Relaxed structures from a DFT study of Cl on Se's site in free-standing monolayer InSe

They can include metastable forms and reference structures, such as a clean host or a free molecule. Learned potentials proposed many of the starting structures, and made any amorphous part.

A slab (ClIn72Se71, net moment 1 μB), relaxed in HSE06:
144
Lattice="24.2335 0 0 -12.1167 20.9868 0 0 0 21" pbc="T T F"
Se 0.001 2.332 7.81
Se 4.076 2.32 7.82
Se 20.158 2.32 7.82
Se -2.027 5.867 7.821
Se 2.028 5.867 7.821
Se -10.069 19.796 7.822
Se 10.07 19.796 7.823
Se 8.088 2.332 7.869
Se 12.117 2.331 7.874
Se 16.147 2.332 7.869
Se 6.066 5.834 7.87
Se 10.101 5.831 7.875
Se 14.133 5.831 7.875
Se 18.167 5.835 7.869
Se -4.043 9.336 7.869
Se 0 9.347 7.857
Se 4.044 9.336 7.87
Se 8.081 9.33 7.875
Se 12.117 9.328 7.878
Se 16.153 9.33 7.875
Se -6.058 12.826 7.874
Se -2.02 12.831 7.868
Se 2.02 12.831 7.868
Se 6.058 12.826 7.874
Se 10.097 12.822 7.875
Se 14.137 12.822 7.875
Se -8.073 16.315 7.869
Se -4.034 16.32 7.869
Se 0 16.323 7.869
Se 4.035 16.32 7.868
Se 8.074 16.315 7.87
Se 12.117 16.314 7.869
Se -6.041 19.811 7.855
Se -2.014 19.819 7.868
Se 2.015 19.819 7.868
Se 6.042 19.811 7.856
In 2.044 3.512 8.985
In 22.19 3.511 8.985
In 12.117 20.961 8.988
In 12.117 -0.001 9.126
In 6.075 3.502 9.113
In 10.104 3.501 9.129
In 14.13 3.501 9.13
In 18.16 3.502 9.113
In 0.001 7.013 9.083
In 4.051 7.008 9.114
In 8.088 7.001 9.128
In 12.117 6.998 9.132
In 16.146 7.001 9.128
In 20.183 7.008 9.114
In -2.022 10.504 9.12
In 2.023 10.504 9.12
In 6.064 10.498 9.13
In 10.1 10.492 9.133
In 14.134 10.492 9.132
In 18.17 10.498 9.13
In -4.038 13.992 9.127
In 0 13.994 9.124
In 4.039 13.992 9.127
In 8.077 13.984 9.13
In 12.117 13.98 9.128
In 16.157 13.985 9.13
In -6.051 17.482 9.119
In -2.017 17.488 9.124
In 2.017 17.488 9.124
In 6.052 17.482 9.12
In 10.093 17.473 9.114
In 14.141 17.473 9.114
In -8.062 20.978 9.082
In -4.029 20.984 9.119
In 4.029 20.984 9.119
In 8.062 20.979 9.083
In 2.189 3.595 11.784
In 22.043 3.596 11.783
In 12.117 20.796 11.786
In 12.117 -0.001 11.928
In 6.083 3.501 11.92
In 10.103 3.5 11.931
In 14.131 3.5 11.932
In 18.15 3.501 11.92
In 0 7.005 11.883
In 4.054 7.015 11.921
In 8.087 7.001 11.93
In 12.117 6.998 11.934
In 16.146 7.001 11.929
In 20.179 7.016 11.92
In -6.063 10.498 11.932
In -2.02 10.499 11.921
In 2.02 10.499 11.921
In 6.063 10.497 11.932
In 10.099 10.493 11.934
In 14.135 10.493 11.934
In -8.077 13.986 11.932
In -4.038 13.992 11.928
In 0 13.993 11.926
In 4.039 13.992 11.928
In 8.077 13.986 11.932
In 12.117 13.981 11.93
In -6.053 17.486 11.92
In -2.017 17.488 11.925
In 2.018 17.488 11.925
In 6.054 17.486 11.921
In 10.089 17.467 11.921
In 14.146 17.467 11.921
In -8.068 20.982 11.883
In -4.033 20.984 11.92
In 4.034 20.984 11.92
In 8.07 20.982 11.884
Cl 0 2.334 12.797
Se 4.019 2.329 13.155
Se 8.077 2.327 13.182
Se 12.117 2.329 13.187
Se 16.157 2.327 13.182
Se 20.215 2.33 13.155
Se -2.007 5.813 13.155
Se 2.007 5.812 13.155
Se 6.056 5.828 13.174
Se 10.097 5.829 13.188
Se 14.137 5.829 13.188
Se 18.177 5.828 13.174
Se -4.034 9.33 13.182
Se 0 9.312 13.164
Se 4.035 9.329 13.182
Se 8.078 9.328 13.188
Se 12.117 9.328 13.19
Se 16.156 9.328 13.188
Se -6.056 12.827 13.187
Se -2.017 12.824 13.181
Se 2.018 12.824 13.181
Se 6.056 12.827 13.187
Se 10.097 12.826 13.188
Se 14.137 12.826 13.188
Se -8.074 16.327 13.182
Se -4.039 16.326 13.18
Se 0 16.323 13.181
Se 4.04 16.326 13.181
Se 8.075 16.327 13.182
Se 12.117 16.326 13.175
Se -10.105 19.841 13.154
Se -6.071 19.828 13.164
Se -2.021 19.82 13.18
Se 2.022 19.82 13.18
Se 6.072 19.829 13.164
Se 10.106 19.841 13.155

A slab (ClIn72Se71, net moment 1 μB), relaxed in HSE06:
144
Lattice="24.2335 0 0 -12.1167 20.9868 0 0 0 21" pbc="T T F"
Se -10.006 19.773 7.694
Se 10.006 19.773 7.692
Se 0 2.261 7.845
Se 12.117 9.315 7.846
Se -6.047 12.81 7.838
Se 6.047 12.81 7.838
Se 10.092 12.81 7.826
Se 14.141 12.811 7.826
Se -8.057 16.298 7.819
Se -4.028 16.317 7.842
Se 4.028 16.317 7.84
Se 8.058 16.297 7.817
Se 12.117 16.313 7.805
Se -6.04 19.819 7.843
Se 6.04 19.819 7.84
Se 4.026 2.335 7.886
Se 8.069 2.335 7.87
Se 12.116 2.333 7.869
Se 16.164 2.335 7.868
Se 20.208 2.336 7.883
Se -2.01 5.81 7.894
Se 2.01 5.81 7.895
Se 6.057 5.82 7.865
Se 10.096 5.823 7.862
Se 14.137 5.823 7.861
Se 18.177 5.821 7.863
Se -4.031 9.316 7.854
Se 0 9.319 7.865
Se 4.031 9.316 7.855
Se 8.074 9.316 7.852
Se 16.16 9.316 7.851
Se -2.016 12.818 7.853
Se 2.016 12.818 7.853
Se 0 16.322 7.851
Se -2.015 19.823 7.854
Se 2.015 19.823 7.853
In -10.086 17.494 9.038
In 10.086 17.494 9.037
In 12.117 20.789 8.972
In -1.97 3.451 9.1
In 1.969 3.451 9.101
In 6.054 3.496 9.132
In 10.094 3.495 9.121
In 14.139 3.495 9.12
In 18.18 3.496 9.129
In 0 7 9.134
In 4.044 6.991 9.118
In 8.078 6.991 9.114
In 12.117 6.991 9.111
In 16.155 6.991 9.113
In 20.189 6.991 9.116
In -6.055 10.487 9.101
In -2.02 10.492 9.112
In 2.02 10.492 9.113
In 6.055 10.487 9.101
In 10.098 10.489 9.094
In 14.135 10.489 9.094
In -4.039 13.988 9.099
In 0 13.991 9.106
In 4.039 13.988 9.098
In 8.074 13.978 9.083
In 12.117 13.986 9.067
In 16.16 13.977 9.084
In -6.056 17.479 9.086
In -2.019 17.488 9.104
In 2.019 17.488 9.103
In 6.056 17.479 9.084
In -8.09 20.952 9.076
In -4.035 20.982 9.111
In 0 20.983 9.115
In 4.035 20.982 9.109
In 8.089 20.952 9.073
In 0.003 0.033 11.801
In -10.101 17.507 11.841
In 10.102 17.508 11.84
In 6.049 3.5 11.932
In 10.092 3.496 11.921
In 14.141 3.496 11.92
In 18.184 3.501 11.929
In 2.071 3.582 11.906
In 22.161 3.584 11.904
In 0 7.03 11.93
In 4.065 7.035 11.914
In 8.082 6.996 11.914
In 12.117 6.994 11.911
In 16.151 6.996 11.913
In 20.167 7.036 11.912
In -6.066 10.508 11.9
In -2.023 10.51 11.912
In 2.023 10.51 11.912
In 6.066 10.508 11.9
In 10.1 10.495 11.894
In 14.133 10.495 11.894
In -8.081 13.993 11.882
In -4.045 13.999 11.899
In 0 14.001 11.905
In 4.045 13.999 11.898
In 8.082 13.994 11.882
In 12.117 13.99 11.865
In -6.068 17.487 11.886
In -2.022 17.493 11.903
In 2.023 17.493 11.902
In 6.068 17.488 11.884
In -8.118 20.962 11.879
In -4.046 20.984 11.908
In 0 20.984 11.914
In 4.047 20.984 11.906
In 8.119 20.963 11.876
Se 10.103 12.83 13.135
Se 14.13 12.83 13.135
Se -8.091 16.324 13.122
Se -4.047 16.331 13.15
Se 4.048 16.331 13.149
Se 8.091 16.325 13.12
Se 12.117 16.331 13.09
Se -10.122 19.808 13.13
Se -6.08 19.824 13.137
Se 6.081 19.825 13.134
Se 10.124 19.811 13.127
Se 4 2.315 13.161
Se 8.067 2.327 13.173
Se 12.117 2.33 13.169
Se 16.167 2.328 13.171
Se 20.233 2.315 13.158
Se 6.06 5.836 13.177
Se 10.098 5.83 13.17
Se 14.135 5.83 13.169
Se 18.174 5.836 13.175
Se -2.045 5.885 13.176
Se 2.044 5.885 13.178
Se 8.081 9.334 13.155
Se 12.117 9.33 13.153
Se 16.153 9.333 13.154
Se -4.049 9.356 13.169
Se 0 9.357 13.178
Se 4.049 9.356 13.17
Se -6.065 12.835 13.151
Se -2.023 12.841 13.159
Se 2.023 12.841 13.159
Se 6.066 12.836 13.151
Se 0 16.332 13.157
Se -2.024 19.821 13.164
Se 2.025 19.822 13.162
Cl -0.002 2.848 13.308

A slab (ClIn72Se71, charge -1), relaxed in r2SCAN+rVV10:
144
Lattice="24.0428 0 0 -12.0214 20.8217 0 0 0 21" pbc="T T F"
Se 20.008 2.275 7.349
Se 12.01 2.309 7.444
Se 16.007 2.302 7.421
Se -1.976 5.792 7.396
Se 14.041 5.788 7.447
Se 18.052 5.775 7.446
Se 6.002 12.716 7.444
Se 10.03 12.736 7.447
Se 3.972 16.17 7.435
Se 7.994 16.181 7.422
Se 12.024 16.216 7.447
Se 1.965 19.646 7.435
Se 5.972 19.642 7.415
Se -9.996 19.685 7.398
Se 9.971 19.66 7.351
Se 0.004 2.316 7.491
Se 8 2.318 7.468
Se 6.029 5.794 7.462
Se 10.034 5.792 7.459
Se -4.004 9.233 7.487
Se 0.008 9.231 7.476
Se 4.005 9.239 7.468
Se 8.03 9.264 7.459
Se 12.041 9.265 7.459
Se 16.043 9.256 7.471
Se -6.02 12.718 7.492
Se -2.018 12.708 7.47
Se 1.987 12.698 7.472
Se 14.034 12.736 7.471
Se -8.03 16.207 7.487
Se -4.028 16.19 7.47
Se -0.03 16.176 7.461
Se -6.027 19.682 7.476
Se -2.035 19.663 7.471
Se 3.941 2.365 7.625
Se 2.016 5.7 7.625
In 18.056 3.429 8.675
In 10.016 3.472 8.726
In 14.026 3.465 8.71
In 21.971 3.475 8.743
In -3.957 6.889 8.731
In 8.03 6.949 8.736
In 12.045 6.947 8.727
In 16.058 6.928 8.726
In -1.996 10.389 8.748
In 6.012 10.408 8.727
In 10.035 10.427 8.728
In 14.044 10.421 8.742
In -0.016 13.864 8.741
In 3.995 13.866 8.724
In 8.011 13.884 8.711
In 12.026 13.913 8.727
In -2.026 17.346 8.741
In 1.981 17.338 8.719
In 5.987 17.338 8.693
In -10.036 17.42 8.732
In -6.025 17.368 8.748
In 9.994 17.392 8.676
In -0.018 20.818 8.724
In 3.984 20.807 8.692
In 8.002 20.815 8.671
In 11.992 20.763 8.743
In 7.99 0.009 8.756
In 6.02 3.496 8.769
In -0.027 6.915 8.768
In 4.035 6.935 8.769
In -5.995 10.398 8.762
In 2 10.384 8.756
In -8.017 13.9 8.762
In -4.013 13.877 8.751
In -8.049 20.81 8.769
In 1.874 3.395 8.96
In 7.979 0.013 11.542
In 23.74 0.43 11.516
In 22.26 2.992 11.516
In 18.074 3.426 11.46
In 6.098 3.515 11.541
In 10.053 3.476 11.51
In 14.046 3.464 11.493
In -3.875 6.769 11.519
In 16.081 6.924 11.51
In 4.089 6.993 11.541
In 8.057 6.965 11.521
In 12.064 6.952 11.511
In -5.973 10.371 11.546
In -1.995 10.373 11.532
In 1.997 10.373 11.542
In 6.033 10.438 11.511
In 10.049 10.441 11.511
In 14.056 10.428 11.527
In -8.029 13.933 11.546
In -4.016 13.875 11.535
In -0.02 13.859 11.526
In 3.992 13.863 11.509
In 8.02 13.901 11.494
In 12.034 13.934 11.511
In -2.032 17.344 11.526
In 1.977 17.336 11.504
In 5.98 17.326 11.477
In -6.038 17.377 11.532
In 10.001 17.41 11.462
In -10.099 17.55 11.52
In -0.023 20.817 11.508
In 3.97 20.808 11.476
In 7.949 20.784 11.472
In 3.946 0.04 11.552
In 0.004 6.866 11.552
In 2.059 3.501 11.795
Se 16.039 2.296 12.748
Se -1.899 5.482 12.726
Se 8.005 16.211 12.749
Se -10.225 19.906 12.727
Se 20.006 2.247 12.772
Se 8.078 2.325 12.818
Se 12.047 2.311 12.781
Se 18.073 5.73 12.76
Se 6.079 5.823 12.831
Se 10.062 5.795 12.783
Se 14.06 5.777 12.776
Se 2.099 5.911 12.85
Se -3.969 9.144 12.773
Se -0.006 9.21 12.814
Se 16.044 9.236 12.801
Se 4.049 9.302 12.818
Se 8.046 9.286 12.784
Se 12.044 9.267 12.788
Se -6.023 12.717 12.798
Se -2.019 12.698 12.804
Se 1.991 12.706 12.792
Se 6.021 12.747 12.781
Se 14.018 12.746 12.801
Se 10.03 12.758 12.777
Se -4.036 16.194 12.804
Se -0.023 16.181 12.79
Se 3.981 16.176 12.773
Se -8.09 16.282 12.773
Se 11.997 16.256 12.761
Se 5.947 19.628 12.75
Se -6.051 19.68 12.814
Se -2.025 19.662 12.792
Se 1.975 19.65 12.773
Se 9.946 19.673 12.772
Se 4.166 2.331 12.85
Cl 0.659 2.693 13.651

A slab (ClIn72Se71, charge -1), relaxed in r2SCAN+rVV10:
144
Lattice="24.0428 0 0 -12.0214 20.8217 0 0 0 21" pbc="T T F"
Se -0.19 2.203 7.521
Se 15.977 2.309 7.948
Se 19.937 2.291 7.86
Se -2 5.807 7.914
Se 18.013 5.791 7.94
Se 7.986 16.154 7.948
Se 12.019 16.175 7.942
Se 5.954 19.632 7.918
Se 9.951 19.591 7.862
Se -9.995 19.656 7.918
Se 3.98 2.331 7.966
Se 7.958 2.339 8.03
Se 11.977 2.32 8.015
Se 2.009 5.753 7.964
Se 9.995 5.776 8.04
Se 14.004 5.786 7.987
Se 4.002 9.207 8.016
Se 7.998 9.236 8.038
Se 12.008 9.246 8.005
Se -4.007 9.257 7.962
Se 0.011 9.261 7.99
Se 16.021 9.256 7.975
Se -6.013 12.723 7.976
Se -2.007 12.723 7.972
Se 1.998 12.702 8.006
Se 5.997 12.687 8.011
Se 10.01 12.705 7.987
Se 14.024 12.717 7.976
Se -8.012 16.194 7.965
Se -4.011 16.193 7.975
Se -0.015 16.188 7.982
Se 3.982 16.169 7.972
Se -5.998 19.671 7.995
Se -2.029 19.675 8.011
Se 1.968 19.657 7.974
Se 5.985 5.769 8.119
In 23.993 0.05 8.99
In 22.057 3.401 8.988
In 7.98 20.802 9.138
In 4.002 0.053 9.227
In 1.701 3.297 9.215
In 17.995 3.467 9.196
In 0.044 6.909 9.223
In 16.021 6.938 9.242
In 20.041 6.926 9.209
In -6.006 10.405 9.244
In -1.994 10.404 9.246
In -8.016 13.888 9.245
In -4.005 13.882 9.249
In 12.016 13.876 9.243
In 1.989 17.343 9.25
In 5.992 17.333 9.22
In 9.997 17.322 9.198
In -6.012 17.363 9.25
In 14.015 17.362 9.213
In 3.981 20.816 9.221
In 7.994 0.046 9.291
In 12 0.001 9.273
In 9.95 3.452 9.306
In 13.995 3.469 9.257
In 7.995 6.928 9.34
In 12.004 6.931 9.285
In 2.031 10.375 9.285
In 5.965 10.366 9.301
In 10.002 10.4 9.284
In 14.019 10.407 9.259
In -0.006 13.872 9.257
In 3.997 13.863 9.269
In 7.999 13.858 9.256
In -2.016 17.354 9.259
In 5.872 3.464 9.411
In 3.934 6.847 9.395
In 3.074 4.084 11.529
In 22.019 3.485 11.782
In 12.024 20.796 11.785
In 20.034 -0.002 11.92
In 16.033 0 12.006
In 4.025 0.092 12.013
In 14.048 3.471 12.038
In 18.044 3.472 11.978
In -3.976 6.918 11.993
In 0.088 6.908 12.008
In 16.044 6.938 12.026
In -5.996 10.402 12.028
In -1.983 10.405 12.027
In 14.032 10.414 12.043
In -8.014 13.898 12.03
In -4.001 13.884 12.033
In -0.003 13.881 12.041
In 8.026 13.9 12.038
In 12.027 13.895 12.027
In -2.004 17.347 12.042
In -10.021 17.389 11.996
In -6.005 17.371 12.031
In 2.004 17.351 12.034
In 6.013 17.355 12.005
In 10.025 17.36 11.98
In 8.025 0.018 12.085
In 12.026 -0.001 12.057
In 10.036 3.457 12.095
In 8.029 6.948 12.118
In 12.03 6.937 12.069
In 2.025 10.408 12.078
In 6.008 10.43 12.09
In 10.02 10.419 12.068
In 4.009 13.884 12.054
In 6.12 3.408 12.187
In 4.008 7.053 12.175
Cl -0.105 2.253 12.956
Se 20.097 2.317 13.177
Se -1.964 5.693 13.2
Se -10.077 19.744 13.203
Se 10.051 19.716 13.179
Se 12.076 2.308 13.338
Se 16.07 2.31 13.286
Se 14.055 5.783 13.32
Se 18.058 5.771 13.276
Se -3.991 9.224 13.287
Se -0.007 9.238 13.302
Se 12.037 9.263 13.332
Se 16.042 9.251 13.306
Se -6.012 12.723 13.299
Se -2.008 12.72 13.312
Se 1.996 12.746 13.328
Se 14.029 12.736 13.307
Se 6.032 12.771 13.334
Se 10.032 12.751 13.32
Se -8.032 16.222 13.29
Se -4.013 16.191 13.314
Se 0.004 16.195 13.316
Se 4.019 16.213 13.307
Se 8.031 16.231 13.287
Se 12.023 16.222 13.278
Se -1.985 19.644 13.333
Se -6.027 19.666 13.307
Se 2.028 19.664 13.308
Se 6.039 19.681 13.257
Se 4.034 2.292 13.393
Se 1.996 5.816 13.388
Se 6.04 5.801 13.383
Se 10.053 5.781 13.369
Se 8.029 9.286 13.367
Se 8.146 2.259 13.479
Se 4.026 9.384 13.466

A slab (ClIn72Se71, charge -1), relaxed in HSE06:
144
Lattice="24.2335 0 0 -12.1167 20.9868 0 0 0 21" pbc="T T F"
Se 12.108 2.327 7.439
Se 16.138 2.319 7.422
Se 20.167 2.292 7.354
Se -1.991 5.832 7.405
Se 14.154 5.833 7.443
Se 18.196 5.82 7.443
Se 6.05 12.82 7.439
Se 10.109 12.839 7.443
Se 4.004 16.299 7.433
Se 8.058 16.314 7.422
Se 12.119 16.346 7.443
Se -10.081 19.845 7.406
Se 1.981 19.803 7.434
Se 6.017 19.797 7.414
Se 10.049 19.817 7.355
Se 0.026 2.347 7.482
Se 8.068 2.337 7.462
Se 6.078 5.841 7.458
Se 10.115 5.838 7.451
Se -4.034 9.305 7.481
Se 0.007 9.302 7.471
Se 4.039 9.316 7.461
Se 8.094 9.339 7.451
Se 12.137 9.339 7.452
Se 16.171 9.329 7.464
Se -6.067 12.82 7.482
Se -2.034 12.808 7.464
Se 2.002 12.799 7.465
Se 14.145 12.838 7.465
Se -8.095 16.339 7.481
Se -4.061 16.319 7.464
Se -0.03 16.306 7.455
Se -6.077 19.84 7.472
Se -2.051 19.819 7.465
Se 3.978 2.386 7.621
Se 2.036 5.749 7.621
In 8.053 0.009 8.728
In 6.073 3.524 8.743
In 10.099 3.501 8.699
In 14.139 3.492 8.685
In 18.2 3.459 8.655
In 22.162 3.488 8.718
In -3.989 6.945 8.709
In -0.021 6.97 8.747
In 4.069 6.995 8.742
In 8.096 7.006 8.707
In 12.141 7.003 8.699
In 16.187 6.983 8.7
In -6.041 10.482 8.732
In -2.011 10.472 8.721
In 2.015 10.467 8.727
In 6.061 10.493 8.699
In 10.115 10.511 8.699
In 14.156 10.505 8.713
In -8.079 14.012 8.732
In -4.044 13.988 8.722
In -0.016 13.974 8.713
In 4.026 13.975 8.698
In 8.075 13.996 8.685
In 12.122 14.025 8.7
In -6.073 17.507 8.722
In -2.042 17.483 8.714
In 1.996 17.475 8.694
In 6.034 17.476 8.672
In 10.076 17.53 8.655
In -10.116 17.557 8.709
In 12.082 20.948 8.72
In -8.111 20.982 8.748
In -0.02 20.983 8.699
In 4.015 20.972 8.672
In 8.06 20.977 8.653
In 1.905 3.432 8.949
In 3.976 0.042 11.545
In 8.045 0.012 11.53
In 23.911 0.425 11.51
In 22.419 3.007 11.509
In 6.155 3.541 11.529
In 10.134 3.504 11.497
In 14.154 3.491 11.482
In 18.21 3.453 11.456
In -3.912 6.826 11.511
In 0.005 6.919 11.544
In 8.123 7.022 11.506
In 12.158 7.007 11.497
In 16.208 6.979 11.498
In 4.124 7.056 11.529
In -6.02 10.456 11.531
In -2.011 10.454 11.52
In 2.013 10.458 11.528
In 6.082 10.522 11.497
In 10.128 10.524 11.497
In 14.166 10.511 11.512
In -8.091 14.043 11.531
In -4.048 13.986 11.52
In -0.02 13.97 11.512
In 4.023 13.972 11.497
In 8.081 14.01 11.482
In 12.128 14.045 11.498
In -6.088 17.516 11.52
In -2.048 17.482 11.513
In 1.992 17.473 11.493
In 6.026 17.464 11.47
In 10.076 17.543 11.456
In -10.181 17.684 11.511
In 8.006 20.946 11.468
In -0.024 20.982 11.497
In 4 20.971 11.47
In 2.104 3.545 11.801
Se 12.141 2.329 12.749
Se 16.159 2.313 12.719
Se 20.152 2.259 12.747
Se -1.918 5.531 12.693
Se 10.142 5.842 12.749
Se 14.17 5.823 12.742
Se 18.213 5.777 12.732
Se -4.002 9.221 12.739
Se 8.11 9.36 12.749
Se 6.068 12.848 12.749
Se 10.109 12.858 12.742
Se 4.01 16.303 12.742
Se 8.063 16.336 12.719
Se -8.151 16.408 12.739
Se 12.09 16.382 12.732
Se 1.988 19.805 12.742
Se 5.989 19.781 12.726
Se 10.013 19.821 12.747
Se -10.305 20.058 12.693
Se 4.217 2.349 12.825
Se 8.148 2.342 12.785
Se 6.13 5.871 12.794
Se 2.122 5.973 12.824
Se -0.005 9.286 12.78
Se 12.14 9.341 12.752
Se 16.171 9.311 12.764
Se 4.082 9.382 12.784
Se -6.069 12.819 12.762
Se -2.034 12.8 12.768
Se 2.006 12.808 12.758
Se 14.13 12.847 12.764
Se -4.068 16.322 12.768
Se -0.024 16.309 12.756
Se -6.096 19.837 12.781
Se -2.041 19.817 12.759
Cl 0.714 2.738 13.646

A slab (ClIn72Se71, charge -2, net moment 1 μB), relaxed in r2SCAN+rVV10:
144
Lattice="24.0428 0 0 -12.0214 20.8217 0 0 0 21" pbc="T T F"
Se 19.991 2.278 7.116
Se -1.98 5.824 7.142
Se 9.988 19.667 7.15
Se 15.999 2.31 7.233
Se 14.023 5.786 7.247
Se 18.041 5.779 7.229
Se 0.013 9.249 7.25
Se -4.006 9.256 7.247
Se 3.997 16.184 7.246
Se -9.998 19.695 7.241
Se 5.991 19.654 7.23
Se 7.968 2.318 7.31
Se 11.992 2.311 7.262
Se -0.037 2.365 7.295
Se 6.013 5.766 7.281
Se 10.015 5.782 7.273
Se 4.015 9.25 7.256
Se 8.02 9.252 7.273
Se 12.026 9.259 7.262
Se 16.033 9.258 7.253
Se -6.014 12.729 7.267
Se -2.005 12.724 7.255
Se 2.005 12.716 7.263
Se 6.02 12.726 7.264
Se 10.028 12.734 7.261
Se 14.03 12.735 7.266
Se -8.023 16.211 7.29
Se -4.017 16.2 7.274
Se -0.011 16.192 7.265
Se 8.023 16.198 7.252
Se 12.034 16.22 7.264
Se -6.039 19.688 7.311
Se -2.029 19.67 7.284
Se 1.981 19.658 7.251
Se 3.896 2.35 7.446
Se 2.011 5.729 7.355
In 12.01 -0.002 8.539
In 20.054 0.022 8.471
In 18.073 3.433 8.47
In 14.016 3.466 8.519
In -3.948 6.901 8.49
In -0.023 6.912 8.533
In 8.001 6.931 8.55
In 12.027 6.94 8.532
In 16.052 6.928 8.51
In -5.995 10.404 8.531
In -1.992 10.393 8.521
In 2.004 10.39 8.537
In 6.004 10.408 8.539
In 10.022 10.421 8.536
In 14.036 10.418 8.532
In -8.012 13.899 8.549
In -4.005 13.879 8.537
In -0.001 13.871 8.533
In 4.008 13.877 8.531
In 8.023 13.899 8.535
In 12.028 13.916 8.533
In 2.003 17.347 8.528
In -2.013 17.351 8.547
In 6.01 17.355 8.51
In 10.023 17.426 8.507
In 4.006 20.819 8.508
In 3.956 0.005 8.632
In 7.986 0.002 8.58
In 23.999 0.013 8.562
In 5.953 3.472 8.61
In 9.991 3.466 8.551
In 21.93 3.514 8.572
In 4 6.93 8.555
In -10.027 17.427 8.554
In -6.02 17.369 8.56
In 1.831 3.45 8.834
In 16.045 0 11.292
In 20.074 0.019 11.274
In 0.029 0.566 11.331
In 18.098 3.437 11.258
In 10.014 3.465 11.334
In 14.036 3.463 11.302
In -3.889 6.806 11.275
In 0.021 6.832 11.323
In 4.001 6.911 11.33
In 8.012 6.936 11.334
In 12.039 6.941 11.316
In 16.068 6.923 11.293
In -5.971 10.371 11.315
In -1.98 10.362 11.305
In 2.004 10.368 11.323
In 6.012 10.417 11.323
In 10.029 10.429 11.319
In 14.044 10.419 11.316
In -8.005 13.899 11.332
In -3.994 13.86 11.321
In 0.005 13.859 11.318
In 4.012 13.873 11.315
In 8.04 13.928 11.318
In 12.032 13.928 11.316
In -2.003 17.342 11.332
In 2.013 17.344 11.313
In -6.009 17.35 11.344
In 6.023 17.355 11.293
In -10.038 17.479 11.344
In 10.071 17.502 11.296
In 0.005 20.817 11.324
In -1.752 3.095 11.401
In 5.976 3.47 11.39
In -8.046 20.817 11.423
In -4.022 20.819 11.365
In 1.747 3.133 11.732
Se 16.042 2.316 12.55
Se -1.947 5.598 12.548
Se 18.067 5.755 12.535
Se -3.975 9.171 12.55
Se 6.026 19.662 12.547
Se 10.107 19.81 12.533
Se 8.033 2.316 12.629
Se 12.034 2.312 12.592
Se 20.004 2.28 12.606
Se 2.045 5.757 12.582
Se 6.031 5.806 12.636
Se 10.038 5.79 12.597
Se 14.049 5.783 12.574
Se 0.006 9.201 12.578
Se 16.043 9.239 12.578
Se 4.026 9.256 12.599
Se 8.03 9.267 12.591
Se 12.035 9.261 12.586
Se -6 12.698 12.586
Se -1.994 12.689 12.585
Se 2.011 12.704 12.584
Se 6.034 12.746 12.584
Se 10.034 12.745 12.589
Se 14.026 12.733 12.59
Se -8.032 16.212 12.592
Se -3.996 16.169 12.604
Se 0.011 16.179 12.589
Se 4.019 16.19 12.582
Se 12.015 16.235 12.578
Se 8.059 16.255 12.555
Se -5.991 19.634 12.648
Se -10.103 19.749 12.63
Se -1.989 19.654 12.607
Se 2.017 19.659 12.58
Se 4.087 2.271 12.741
Cl 0.453 2.972 13.884
